Relaxed structures: amorphous In50Zn23Ga20Ge7 oxide

A learned potential made each cell by melting and quenching, and DFT then relaxed it at 0 K.

A cell of the glass, with its volume free (Ga8Ge3In20O57Zn9), relaxed in r2SCAN+rVV10:
97
Lattice="10.693 0 0 0 10.693 0 0 0 10.693" pbc="T T T"
O 9.923 9.58 0.124
O 4.89 0.656 0.21
Zn 8.592 1.237 0.229
Ga 3.305 1.835 0.215
Zn 0.129 3.235 0.183
In 3.147 4.913 0.259
O 5.104 5.896 0.541
In 10.245 6.359 0.513
O 1.661 6.596 0.573
O 7.111 2.516 0.844
Zn 7.872 4.287 0.779
O 2.127 0.519 1.003
O 1.92 3.176 0.974
O 9.758 4.485 1.236
O 3.945 8.584 1.257
O 8.003 0.181 1.724
O 7.179 8.244 1.681
Ga 8.924 9.211 1.726
Zn 2.674 7.425 2.047
In 6.036 1.072 2.083
O 10.436 1.941 2.177
O 9.642 7.399 2.217
Ga 1.58 1.711 2.322
O 4.138 2.027 2.441
O 7.351 5.088 2.432
O 3.262 5.498 2.431
In 5.309 5.045 2.522
Zn 5.41 8.568 2.479
Zn 10.298 3.946 2.935
In 7.701 6.937 3.305
O 9.707 9.647 3.407
O 5.139 10.203 3.431
In 9.17 0.98 3.596
O 5.513 6.895 3.565
O 2.058 8.054 3.788
O 1.828 0.774 3.941
O 7.134 1.429 3.981
O 2.239 3.274 3.964
O 0.362 5.52 4.034
Ge 3.883 2.565 4.079
In 10.651 7.757 4.058
O 5.164 3.79 4.311
In 2.37 5.392 4.289
In 3.149 9.911 4.326
O 9.911 2.968 4.523
Zn 6.513 10.291 4.924
O 8.817 6.441 4.963
O 7.129 8.451 5.112
O 4.341 1.43 5.363
In 0.971 2.109 5.47
In 5.278 7.154 5.602
In 6.395 2.504 5.714
O 10.064 0.638 5.81
In 9.724 4.662 5.752
O 3.663 5.789 5.814
O 4.336 8.969 5.785
O 10.189 8.354 6.067
Ga 8.235 7.612 6.418
O 1.83 10.113 6.362
O 7.216 0.641 6.528
O 2.373 3.06 6.643
O 7.918 3.677 6.593
Ge 0.093 9.907 6.583
O 0.969 5.677 6.843
O 6.612 6.492 7.025
O 10.477 3.044 7.211
Ga 2.821 5.632 7.429
In 3.77 1.869 7.509
O 9.058 5.986 7.48
In 9.003 1.644 7.649
O 5.497 3.013 7.648
In 3.305 9.203 7.567
Ga 7.373 5.004 7.8
O 8.112 8.804 7.908
O 4.575 0.065 8.069
Ge 10.644 6.004 8.236
O 3.219 7.255 8.216
In 6.566 10.209 8.227
O 10.372 10.261 8.27
Zn 1.327 3.246 8.41
O 2.628 4.648 8.931
O 0.247 7.603 8.923
O 7.575 1.141 9.149
O 2.343 1.67 9.178
Ga 9.387 8.692 9.25
O 7.239 4.586 9.564
O 10.66 4.895 9.561
O 5.676 8.824 9.617
O 2.553 9.514 9.59
In 6.129 2.731 9.653
Zn 2.109 7.638 9.753
O 10.131 1.782 9.855
In 0.885 0.198 10.016
O 8.587 7.184 10.153
In 6.542 7.16 10.54
Ga 4.233 9.676 10.512
O 4.41 3.275 10.619

A cell of the glass, with its volume free (Ga8Ge3In20O57Zn9), relaxed in r2SCAN+rVV10:
97
Lattice="10.8883 0 0 0 10.8883 0 0 0 10.8883" pbc="T T T"
O 6.869 7.519 0.226
Zn 4.937 8.744 0.196
O 4.241 4.377 0.416
O 1.122 5.585 0.407
In 2.65 0.484 0.572
O 9.399 6.267 0.638
Zn 2.399 4.212 0.699
O 9.53 9.367 0.728
O 6.248 10.122 0.677
O 0.519 0.396 0.793
O 9.753 3.418 0.857
O 6.74 2.435 1.118
In 2.021 7.401 1.16
O 3.194 9.436 1.295
Zn 0.568 2.443 1.461
In 4.79 2.768 1.578
Ga 10.631 5.199 1.869
Ga 10.143 10.847 2.1
O 3.252 1.522 2.236
O 8.385 0.52 2.26
In 8.439 2.62 2.327
Zn 9.508 8.086 2.318
O 1.277 4.095 2.439
O 0.184 6.94 2.551
In 6.778 10.171 2.703
O 10.518 1.69 3.018
Ga 3.764 9.029 3.022
O 9.256 4.689 3.117
O 5.498 8.522 3.121
O 2.709 7.507 3.207
O 10.75 9.584 3.241
O 4.366 3.618 3.486
O 8.135 8.771 3.637
O 5.771 0.704 3.818
Zn 2.466 4.133 4.003
In 1.015 8.056 4.21
In 3.846 1.377 4.319
O 7.687 3.083 4.359
O 3.133 10.12 4.357
Zn 5.782 4.148 4.588
Ga 0.45 1.768 4.675
Ge 9.037 4.187 4.778
In 6.628 7.781 4.784
O 2.148 2.36 4.858
Zn 9.506 9.939 4.912
Zn 6.98 1.305 5.198
O 6.431 5.762 5.282
O 10.402 3.239 5.425
O 10.392 8.25 5.455
O 0.113 0.259 5.617
O 2.22 5.178 5.659
O 5.427 2.501 5.799
O 8.222 0.173 6.044
O 9.21 5.409 6.036
O 5.307 8.853 6.136
Ga 3.658 9.598 6.06
In 0.328 4.733 6.721
O 7.759 7.823 6.665
O 3.311 0.438 6.784
O 2.212 8.83 6.941
In 7.387 5.704 7.22
Ga 3.083 4.746 7.254
In 9.769 7.829 7.306
In 1.196 10.748 7.299
Ge 5.865 2.891 7.462
O 7.44 3.635 7.475
O 1.735 3.553 7.79
O 0.425 6.516 7.774
In 8.882 0.502 7.98
O 4.644 4.024 8.032
In 6.319 8.66 7.993
O 10.269 9.657 8.201
O 5.931 1.356 8.311
O 3.159 6.119 8.449
O 0.011 1.232 8.465
O 6.121 6.617 8.602
In 4.05 0.423 8.702
In 2.73 8.099 8.883
O 8.829 6.714 8.984
O 4.594 9.276 9.044
O 7.513 10.048 9.045
Ga 0.772 2.761 9.144
O 10.281 4.079 9.089
O 2.137 10.496 9.411
O 8.411 1.703 9.685
In 10.819 6.153 9.744
In 4.746 5.604 9.764
Ga 8.814 3.447 10.086
In 0.099 9.934 10.145
O 1.029 8.044 10.22
O 7.382 4.646 10.254
In 6.588 0.997 10.425
Ge 7.929 6.294 10.501
O 4.438 1.248 10.572
O 1.725 2.564 10.706
O 3.757 7.24 10.791
Zn 7.845 9.195 10.77

A cell of the glass, with its volume free (Ga8Ge3In20O58Zn10), relaxed in r2SCAN+rVV10:
99
Lattice="10.793 0 0 0 10.793 0 0 0 10.793" pbc="T T T"
O 9.05 0.717 0.103
O 8.156 3.247 0.469
In 4.307 6.696 0.545
O 3.825 10.689 0.48
Ga 0.801 7.832 0.568
Zn 7.187 0.947 0.926
Ga 9.265 4.76 0.905
O 5.5 4.982 0.956
O 0.291 4.51 1.095
Ga 2.106 10.702 1.084
O 1.133 1.495 1.267
O 5.411 2.091 1.257
O 2.971 3.665 1.337
O 2.268 6.95 1.338
Zn 5.091 9.528 1.302
In 8.459 8.489 1.545
Ge 4.656 3.597 1.723
O 10.282 7.297 1.75
O 6.856 9.966 1.862
In 9.983 1.059 1.981
O 4.612 7.897 2.287
O 8.009 1.543 2.689
O 8.684 4.786 2.663
In 0.811 5.832 2.711
O 7.393 7.156 2.688
O 9.498 9.955 2.719
O 2.227 9.903 2.776
Zn 1.818 2.775 2.861
In 7.289 3.389 3.08
Zn 2.839 8.039 3.133
O 5.246 3.735 3.432
O 3.137 1.51 3.524
O 10.693 2.484 3.497
O 2.094 4.547 3.743
Zn 10.734 8.986 3.837
In 7.45 10.658 3.847
Zn 8.555 6.3 3.979
In 5.819 7.323 3.962
O 1.198 7.487 4.114
Ge 2.5 0.078 4.413
O 10.367 5.269 4.565
O 5.712 0.727 4.688
Ge 10.05 3.549 4.728
O 3.898 6.854 4.738
O 0.814 10.509 4.833
O 9.342 7.866 4.902
O 8.293 3.339 5
O 6.656 8.958 5.029
In 4.461 2.369 5.089
Ga 2.911 5.322 5.14
O 3.476 9.492 5.147
O 8.821 0.081 5.471
O 6.842 5.943 5.475
O 2.836 1.176 5.958
In 10.759 6.843 6.03
In 10.554 0.823 6.198
O 10.743 2.905 6.23
O 3.744 4.098 6.155
Ga 3.14 7.97 6.219
In 5.334 10.16 6.23
In 8.407 9.052 6.423
O 2.007 6.384 6.496
In 7.318 3.964 6.717
O 5.737 2.585 6.81
Ga 6.216 6.737 7.071
O 4.835 7.963 7.092
O 9.803 5.526 7.445
O 10.179 8.398 7.504
O 7.083 10.378 7.566
In 2.556 0.744 7.943
Zn 0.084 3.977 7.888
O 7.504 7.732 7.913
O 0.556 0.318 8.018
O 2.373 8.503 8.004
O 6.175 5.16 8.067
O 4.386 10.615 8.073
Zn 6.508 1.415 8.167
In 4.118 4.105 8.204
O 7.94 2.829 8.482
O 1.954 4.294 8.654
In 2.024 6.401 8.675
Zn 0.579 9.312 8.784
Zn 4.097 8.833 8.882
In 9.218 6.966 8.962
O 3.904 6.032 9.402
In 6.957 9.389 9.414
O 10.615 2.951 9.472
O 2.896 1.839 9.648
O 5.209 3.043 9.566
O 0.417 7.06 9.73
Ga 9.032 2.22 9.875
O 6.278 0.555 9.997
In 6.785 4.338 10.019
O 5.278 8.392 10.327
O 8.636 8.609 10.289
Ga 4.6 1.401 10.413
O 8.356 5.706 10.383
In 1.535 3.203 10.587
O 1.138 9.536 10.758

A cell of the glass, with its volume free (Ga8Ge3In20O57Zn9), relaxed in r2SCAN+rVV10:
97
Lattice="10.8471 0 0 0 10.8471 0 0 0 10.8471" pbc="T T T"
O 1.617 0.594 0.011
Zn 5.605 2.23 0.087
O 3.16 5.288 0.144
O 6.135 4.18 0.154
In 5.254 8.705 0.18
O 9.775 0.992 0.712
O 3.83 2.395 0.721
O 7.127 1.376 0.772
O 7.193 9.303 0.769
O 0.655 3.703 0.967
O 0.172 6.853 1
O 4.515 10.509 1.14
O 8.64 3.911 1.223
In 2.22 7.085 1.152
In 8.992 8.132 1.209
In 0.351 10.316 1.244
In 2.636 3.763 1.591
Zn 7.076 4.955 1.786
In 10.228 5.153 1.799
O 4.208 7.684 1.813
Zn 6.394 10.736 2.018
O 1.819 9.071 2.225
In 8.572 2.028 2.255
O 8.346 6.464 2.365
O 10.056 9.223 2.674
O 2.368 5.643 2.815
In 3.721 9.593 2.873
O 2.294 2.293 3.046
O 7.759 0.406 3.312
O 5.954 5.281 3.305
O 10.263 1.306 3.415
Ga 0.625 2.554 3.742
O 10.681 4.318 3.714
In 4.192 6.445 3.682
O 5.45 10.084 3.757
O 7.816 3.315 3.925
In 7.39 6.996 4.107
Zn 1.173 8.487 4.068
O 5.207 2.234 4.187
In 9.442 10.357 4.289
Ga 6.124 3.779 4.515
O 3.207 8.314 4.549
Zn 3.388 2.586 4.624
O 3.624 4.748 4.915
In 6.476 0.671 4.974
Zn 9.159 4.106 5.014
In 1.491 5.18 4.959
O 0.409 6.949 4.998
O 8.499 8.493 5.044
O 5.61 7.285 5.096
O 0.471 9.85 5.337
O 1.371 3.018 5.371
O 8.509 5.894 5.63
Ga 9.734 7.354 5.93
Ga 4.573 8.626 5.89
O 8.416 0.113 5.979
O 5.777 4.559 6.212
O 5.57 10.066 6.537
O 9.581 3.361 6.716
O 6.591 1.872 6.766
O 3.726 2.715 6.758
Ge 4.025 4.501 6.758
Zn 6.907 5.913 6.849
O 2.617 0.346 6.878
Ge 1.031 10.383 6.913
O 2.276 5.082 6.98
In 7.76 9.36 7.228
In 1.626 2.311 7.257
O 3.699 7.802 7.308
O 0.037 0.86 7.544
In 4.844 1.009 7.528
In 8.639 1.566 7.498
O 9.565 8.156 7.555
O 6.804 7.596 7.804
O 1.234 9.088 8.106
Ga 9.524 4.436 8.204
O 4.251 4.893 8.52
O 7.758 5.027 8.591
O 10.802 5.65 8.635
Ge 2.819 8.45 8.632
O 7.948 10.818 8.716
O 1.513 3.116 9.104
In 1.989 5.15 9.067
O 9.301 2.844 9.283
Ga 7.368 6.745 9.331
In 10.559 7.671 9.359
O 4.716 1.148 9.51
O 1.974 7.258 9.697
O 3.73 9.409 9.752
Ga 4.85 5.234 10.209
Zn 7.87 3.665 10.257
O 5.792 6.817 10.325
In 0.209 2.196 10.43
O 8.798 6.891 10.371
O 10.099 9.294 10.61
Zn 8.317 10.821 10.568
Ga 3.442 0.7 10.794

A cell of the glass, with its volume free (Ga9Ge2In21O59Zn10), relaxed in r2SCAN+rVV10:
101
Lattice="10.9176 0 0 0 10.9176 0 0 0 10.9176" pbc="T T T"
O 5.396 1.605 0.118
O 9.019 4.665 0.23
O 7.672 10.07 0.39
O 3.506 10.803 0.409
In 1.408 0.466 0.492
In 5.751 3.535 0.745
Zn 9.491 2.806 1.015
In 10.574 5.687 1.042
Ga 0.431 8.529 0.996
O 6.255 5.455 1.149
O 7.527 2.441 1.262
In 1.962 3.453 1.504
In 3.617 9.06 1.522
O 1.147 6.977 1.705
Zn 4.429 1.027 1.76
O 4.085 2.978 1.953
O 1.633 9.729 2.028
Zn 8.582 10.343 2.056
O 9.977 9.057 2.178
O 10.804 3.817 2.252
O 9.491 1.242 2.524
O 1.671 1.516 2.483
Zn 5.835 6.57 2.633
O 4.165 7.582 2.82
O 2.382 4.745 3.14
O 4.283 10.491 3.104
O 9.571 6.29 3.228
O 7.129 10.863 3.189
In 7.557 1.927 3.348
O 7.094 7.887 3.399
Ga 0.069 1.563 3.501
In 2.334 6.759 3.464
In 4.148 3.928 3.83
Ga 10.72 9.206 3.841
In 2.352 10.661 3.953
O 8.332 3.641 4.145
In 10.217 4.494 4.172
O 5.445 5.522 4.348
Ge 8.461 7.189 4.252
In 5.927 9.653 4.259
O 5.757 2.624 4.407
O 1.363 8.379 4.43
O 0.31 10.871 4.438
O 0.18 2.683 4.985
O 9.345 8.584 4.955
In 6.916 4.306 5.47
O 2.931 6.532 5.596
O 2.926 0.568 5.73
O 3.477 3.515 5.723
O 0.439 5.397 5.739
O 8.101 6.156 5.663
O 5.389 8.296 5.708
Ga 4.728 6.592 5.804
O 5.887 0.069 6.031
In 4.627 1.755 6.117
O 8.812 0.474 6.326
In 1.582 3.547 6.391
In 1.257 7.495 6.407
Zn 10.065 1.836 6.682
In 9.379 9.497 6.916
O 9.213 3.566 6.969
O 6.51 3.041 7.124
O 5.668 5.56 7.079
Zn 1.729 0.136 7.206
O 0.698 9.44 7.159
Zn 7.273 0.986 7.379
In 10.105 5.346 7.509
Zn 7.292 6.722 7.48
In 5.563 9.471 7.498
O 10.294 7.377 7.565
O 0.886 1.863 7.714
O 7.523 8.603 7.744
O 4.104 2.496 8.07
Ga 5.061 4.103 8.289
O 0.984 4.389 8.293
O 4.384 7.997 8.317
Ga 7.921 3.521 8.381
O 3.127 10.306 8.506
O 8.288 5.416 8.601
O 1.793 7.412 8.68
O 6.034 0.15 8.801
O 8.341 1.848 8.977
Ga 0.118 8.48 9.019
O 9.676 9.778 8.997
Ge 2.973 8.686 9.268
In 4.086 1.013 9.537
Ga 0.909 2.821 9.481
O 4.04 5.153 9.458
Zn 2.177 5.545 9.47
O 6.469 4.025 9.672
Zn 4.992 6.788 9.832
In 8.224 8.667 9.924
O 6.855 7.16 10.119
O 1.276 9.389 10.329
O 2.418 2.147 10.413
In 7.298 0.963 10.48
Ga 7.531 5.491 10.513
O 10.171 7.59 10.632
O 3.624 7.919 10.743
O 10.788 1.86 10.757
O 1.182 4.581 10.843

A cell of the glass, with its volume free (Ga8Ge3In20O57Zn9), relaxed in r2SCAN+rVV10:
97
Lattice="10.8133 0 0 0 10.8133 0 0 0 10.8133" pbc="T T T"
Ga 2.228 8.501 0.124
O 8.537 8.768 0.113
O 2.375 2.435 0.284
O 0.5 8.065 0.364
Ga 4.384 10.698 0.511
O 10.554 0.22 0.803
In 6.699 7.904 0.907
O 2.43 5.359 1.01
O 10.554 3.511 1.172
In 5.875 4.285 1.439
Ge 8.94 5.656 1.629
O 3.339 8.117 1.65
In 10.188 9.147 1.72
O 7.973 4.199 1.843
In 1.694 3.521 2.021
O 5.103 6.092 1.981
In 10.052 1.722 2.051
Ge 3.387 6.356 2.081
O 4.085 0.05 2.307
O 6.109 2.424 2.283
O 7.76 6.825 2.346
O 10.302 6.236 2.538
O 6.107 8.852 2.695
Ga 4.331 9.145 3.006
O 3.467 3.629 3.142
O 1.053 1.649 3.214
O 0.967 9.242 3.235
O 8.854 9.328 3.338
In 4.56 1.855 3.469
Zn 7.466 2.982 3.623
O 2.644 6.385 3.659
Ga 7.492 8.101 3.704
O 9.029 1.715 3.854
O 0.722 4.24 3.967
In 9.817 5.366 4.387
In 1.771 10.766 4.438
In 1.237 7.676 4.581
O 3.832 8.838 4.69
O 8.093 4.385 4.795
In 2.648 4.687 4.931
In 8.994 10.628 4.948
O 3.542 0.888 4.996
O 6.16 2.275 5.024
In 0.064 2.537 5.044
O 10.166 7.087 5.427
O 7 7.662 5.373
O 6.819 10.456 5.527
O 0.067 0.55 5.668
O 4.308 4.088 5.969
In 5.381 8.805 6.131
O 1.542 9.224 6.07
O 1.818 2.984 6.151
Ge 6.679 1.201 6.289
O 1.834 6.257 6.265
In 3.753 2.21 6.571
O 10.197 4.162 6.571
O 9.183 9.52 6.683
O 8.334 1.754 6.864
In 8.091 3.972 6.851
Zn 8.11 7.94 6.966
O 4.494 7.034 7.23
Ga 0.104 9.623 7.213
In 10.737 6.183 7.314
Zn 4.755 5.128 7.487
In 2.574 7.916 7.469
O 5.53 1.487 7.585
O 6.657 5.19 7.649
O 4.035 9.48 7.727
In 1.342 3.45 8.079
O 6.733 8.872 8.089
O 8.892 6.712 8.273
O 0.533 8.042 8.251
Ga 9.377 1.23 8.493
O 2.809 1.715 8.499
Zn 4.239 0.252 8.619
O 10.749 10.771 8.64
O 3.282 4.31 8.787
O 0.604 5.139 9.092
In 5.129 7.912 9.061
O 10.686 2.414 9.175
O 8.238 3.779 9.176
Ga 7.623 5.605 9.232
O 7.938 0.896 9.568
O 3.058 7.439 9.643
Zn 7.492 9.856 9.605
Zn 6.758 2.39 9.745
Zn 9.91 7.648 9.842
Ga 3.8 2.83 9.944
Zn 2.325 5.632 9.911
In 1.175 0.891 10.161
O 4.9 1.207 10.187
Zn 9.996 4.051 10.169
O 6.319 6.548 10.18
O 5.452 3.699 10.33
O 2.692 10.242 10.553
O 9.086 5.889 10.711
O 5.535 9.355 10.662
